Relaxed structures from a DFT study of these cases:
- Nb (Im-3m)
- pseudomorphic Nb on Rh(100)

They can include metastable forms and reference structures, such as a clean host or a free molecule. Learned potentials proposed many of the starting structures, and made any amorphous part.

Whole layers (NbRh9), relaxed in r2SCAN+rVV10 with the first 2 atoms held:
10
Lattice="2.6787 0 0 0 2.6787 0 0 0 37.2" pbc="T T F"
Rh 0 0 2
Rh 1.339 1.339 3.894
Rh 0 0 5.78
Rh 1.339 1.339 7.687
Rh 0 0 9.574
Rh 1.339 1.339 11.472
Rh 0 0 13.371
Rh 1.339 1.339 15.246
Rh 0 0 17.167
Nb 1.339 1.339 19.19

Whole layers (NbRh9), relaxed in PBEsol with the first 2 atoms held:
10
Lattice="2.673 0 0 0 2.673 0 0 0 37.1215" pbc="T T F"
Rh 0 0 1.996
Rh 1.337 1.337 3.886
Rh 0 0 5.767
Rh 1.337 1.337 7.668
Rh 0 0 9.553
Rh 1.337 1.337 11.445
Rh 0 0 13.339
Rh 1.337 1.337 15.209
Rh 0 0 17.124
Nb 1.337 1.337 19.133

Whole layers (NbRh9), relaxed in rev-vdW-DF2 with the first 2 atoms held:
10
Lattice="2.6953 0 0 0 2.6953 0 0 0 37.4306" pbc="T T F"
Rh 0 0 2.012
Rh 1.348 1.348 3.918
Rh 0 0 5.815
Rh 1.348 1.348 7.731
Rh 0 0 9.631
Rh 1.348 1.348 11.539
Rh 0 0 13.45
Rh 1.348 1.348 15.334
Rh 0 0 17.27
Nb 1.348 1.348 19.287

Whole layers (NbRh9), relaxed in RPBE with the first 2 atoms held:
10
Lattice="2.725 0 0 0 2.725 0 0 0 37.8443" pbc="T T F"
Rh 0 0 2.035
Rh 1.363 1.363 3.961
Rh 0 0 5.878
Rh 1.363 1.363 7.816
Rh 0 0 9.737
Rh 1.363 1.363 11.667
Rh 0 0 13.599
Rh 1.363 1.363 15.502
Rh 0 0 17.466
Nb 1.363 1.363 19.489

Whole layers (Nb2Rh9), relaxed in r2SCAN+rVV10 with the first 2 atoms held:
11
Lattice="2.6787 0 0 0 2.6787 0 0 0 37.2" pbc="T T F"
Rh 0 0 2
Rh 1.339 1.339 3.894
Rh 0 0 5.78
Rh 1.339 1.339 7.686
Rh 0 0 9.573
Rh 1.34 1.34 11.467
Rh 0 0 13.372
Rh 1.34 1.34 15.248
Rh 0 0 17.168
Nb 1.34 1.34 19.239
Nb 0 0 21.572

Whole layers (Nb2Rh9), relaxed in PBEsol with the first 2 atoms held:
11
Lattice="2.673 0 0 0 2.673 0 0 0 37.1215" pbc="T T F"
Rh 0 0 1.996
Rh 1.337 1.337 3.886
Rh 0 0 5.767
Rh 1.336 1.336 7.668
Rh 2.673 2.673 9.553
Rh 1.336 1.336 11.442
Rh 2.673 2.673 13.342
Rh 1.336 1.336 15.213
Rh 2.673 2.673 17.127
Nb 1.336 1.336 19.184
Nb 0 0 21.497

Whole layers (Nb2Rh9), relaxed in rev-vdW-DF2 with the first 2 atoms held:
11
Lattice="2.6953 0 0 0 2.6953 0 0 0 37.4306" pbc="T T F"
Rh 0 0 2.012
Rh 1.348 1.348 3.918
Rh 0 0 5.815
Rh 1.348 1.348 7.731
Rh 0 0 9.631
Rh 1.348 1.348 11.536
Rh 0 0 13.452
Rh 1.348 1.348 15.338
Rh 0 0 17.273
Nb 1.348 1.348 19.335
Nb 0 0 21.659

Whole layers (Nb2Rh9), relaxed in RPBE with the first 2 atoms held:
11
Lattice="2.725 0 0 0 2.725 0 0 0 37.8443" pbc="T T F"
Rh 0 0 2.035
Rh 1.363 1.363 3.961
Rh 0 0 5.877
Rh 1.362 1.362 7.815
Rh 0 0 9.736
Rh 1.362 1.362 11.662
Rh 0 0 13.6
Rh 1.362 1.362 15.505
Rh 2.725 2.725 17.465
Nb 1.362 1.362 19.546
Nb 2.725 2.725 21.881

Whole layers (Nb3Rh9), relaxed in r2SCAN+rVV10 with the first 2 atoms held:
12
Lattice="2.6787 0 0 0 2.6787 0 0 0 37.2" pbc="T T F"
Rh 0 0 2
Rh 1.339 1.339 3.894
Rh 0 0 5.781
Rh 1.339 1.339 7.687
Rh 0 0 9.575
Rh 1.339 1.339 11.469
Rh 0 0 13.371
Rh 1.339 1.339 15.247
Rh 0 0 17.166
Nb 1.339 1.339 19.225
Nb 0 0 21.695
Nb 1.339 1.339 24.093

Whole layers (Nb3Rh9), relaxed in PBEsol with the first 2 atoms held:
12
Lattice="2.673 0 0 0 2.673 0 0 0 37.1215" pbc="T T F"
Rh 0 0 1.996
Rh 1.337 1.337 3.886
Rh 0 0 5.767
Rh 1.337 1.337 7.668
Rh 0 0 9.553
Rh 1.337 1.337 11.443
Rh 0 0 13.34
Rh 1.337 1.337 15.212
Rh 0 0 17.125
Nb 1.336 1.336 19.173
Nb 0 0 21.619
Nb 1.336 1.336 23.988

Whole layers (Nb3Rh9), relaxed in rev-vdW-DF2 with the first 2 atoms held:
12
Lattice="2.6953 0 0 0 2.6953 0 0 0 37.4306" pbc="T T F"
Rh 0 0 2.012
Rh 1.348 1.348 3.918
Rh 0 0 5.815
Rh 1.347 1.347 7.732
Rh 0 0 9.633
Rh 1.347 1.347 11.539
Rh 0 0 13.452
Rh 1.347 1.347 15.339
Rh 0 0 17.274
Nb 1.347 1.347 19.33
Nb 0 0 21.783
Nb 1.347 1.347 24.165

Whole layers (Nb3Rh9), relaxed in RPBE with the first 2 atoms held:
12
Lattice="2.725 0 0 0 2.725 0 0 0 37.8443" pbc="T T F"
Rh 0 0 2.035
Rh 1.363 1.363 3.961
Rh 0 0 5.878
Rh 1.363 1.363 7.818
Rh 0 0 9.74
Rh 1.363 1.363 11.667
Rh 0 0 13.602
Rh 1.363 1.363 15.51
Rh 0 0 17.468
Nb 1.363 1.363 19.539
Nb 0 0 22.014
Nb 1.363 1.363 24.41

Whole layers (NbRh9), relaxed in r2SCAN+rVV10 with the first 2 atoms held:
10
Lattice="2.6787 0 0 0 2.6787 0 0 0 37.2" pbc="T T F"
Rh 0 0 2
Rh 1.339 1.339 3.894
Rh 0 0 5.778
Rh 1.339 1.339 7.682
Rh 0 0 9.578
Rh 1.339 1.339 11.474
Rh 0 0 13.353
Rh 1.339 1.339 15.292
Nb 0 0 17.309
Rh 1.339 1.339 19.238

Whole layers (NbRh9), relaxed in PBEsol with the first 2 atoms held:
10
Lattice="2.673 0 0 0 2.673 0 0 0 37.1215" pbc="T T F"
Rh 0 0 1.996
Rh 1.337 1.337 3.886
Rh 0 0 5.765
Rh 1.337 1.337 7.665
Rh 0 0 9.557
Rh 1.337 1.337 11.448
Rh 0 0 13.324
Rh 1.337 1.337 15.253
Nb 0 0 17.268
Rh 1.337 1.337 19.186

Whole layers (NbRh9), relaxed in rev-vdW-DF2 with the first 2 atoms held:
10
Lattice="2.6953 0 0 0 2.6953 0 0 0 37.4306" pbc="T T F"
Rh 0 0 2.012
Rh 1.348 1.348 3.918
Rh 0 0 5.813
Rh 1.348 1.348 7.728
Rh 0 0 9.636
Rh 1.348 1.348 11.543
Rh 0 0 13.434
Rh 1.348 1.348 15.385
Nb 0 0 17.404
Rh 1.348 1.348 19.332

Whole layers (NbRh9), relaxed in RPBE with the first 2 atoms held:
10
Lattice="2.725 0 0 0 2.725 0 0 0 37.8443" pbc="T T F"
Rh 0 0 2.035
Rh 1.363 1.363 3.961
Rh 0 0 5.876
Rh 1.363 1.363 7.813
Rh 0 0 9.742
Rh 1.363 1.363 11.67
Rh 0 0 13.581
Rh 1.363 1.363 15.559
Nb 0 0 17.59
Rh 1.363 1.363 19.529
